Relaxed crystal structures

Cr2SnTeO8 (Cmmm), relaxed in r2SCAN+U:
{"group": "Cmmm", "cell": {"a": 6.409, "b": 6.563, "c": 6.199}, "sites": [["Cr", "4k", 0, 0, 0.2492], ["Sn", "2b", 0.5, 0, 0], ["Te", "2c", 0.5, 0, 0.5], ["O", "4g", 0.1885, 0, 0], ["O", "4h", 0.2008, 0, 0.5], ["O", "8n", 0, 0.3051, 0.2651]]}

PbCr2TeO8 (Cmmm), relaxed in r2SCAN+U:
{"group": "Cmmm", "cell": {"a": 6.449, "b": 6.585, "c": 6.363}, "sites": [["Cr", "4k", 0, 0, 0.2557], ["Pb", "2b", 0.5, 0, 0], ["Te", "2c", 0.5, 0, 0.5], ["O", "4g", 0.1793, 0, 0], ["O", "4h", 0.2004, 0, 0.5], ["O", "8n", 0, 0.3019, 0.2763]]}

PbCr2SeO8 (Cmmm), relaxed in r2SCAN+U:
{"group": "Cmmm", "cell": {"a": 6.351, "b": 6.457, "c": 6.233}, "sites": [["Cr", "4k", 0, 0, 0.2639], ["Pb", "2b", 0.5, 0, 0], ["Se", "2c", 0.5, 0, 0.5], ["O", "4g", 0.1779, 0, 0], ["O", "4h", 0.2118, 0, 0.5], ["O", "8n", 0, 0.3084, 0.2884]]}

Cr2GeTeO8 (Cmmm), relaxed in r2SCAN+U:
{"group": "Cmmm", "cell": {"a": 6.279, "b": 6.499, "c": 5.981}, "sites": [["Cr", "4k", 0, 0, 0.241], ["Ge", "2b", 0.5, 0, 0], ["Te", "2c", 0.5, 0, 0.5], ["O", "4g", 0.2062, 0, 0], ["O", "4h", 0.1977, 0, 0.5], ["O", "8n", 0, 0.3092, 0.2492]]}

Cr2SnSeO8 (Cmmm), relaxed in r2SCAN+U:
{"group": "Cmmm", "cell": {"a": 6.312, "b": 6.459, "c": 6.049}, "sites": [["Cr", "4k", 0, 0, 0.2576], ["Sn", "2b", 0.5, 0, 0], ["Se", "2c", 0.5, 0, 0.5], ["O", "4g", 0.1866, 0, 0], ["O", "4h", 0.2135, 0, 0.5], ["O", "8n", 0, 0.3103, 0.2773]]}

Cr2GeSeO8 (Cmmm), relaxed in r2SCAN+U:
{"group": "Cmmm", "cell": {"a": 6.177, "b": 6.414, "c": 5.822}, "sites": [["Cr", "4k", 0, 0, 0.2499], ["Ge", "2b", 0.5, 0, 0], ["Se", "2c", 0.5, 0, 0.5], ["O", "4g", 0.2042, 0, 0], ["O", "4h", 0.2119, 0, 0.5], ["O", "8n", 0, 0.3133, 0.2615]]}
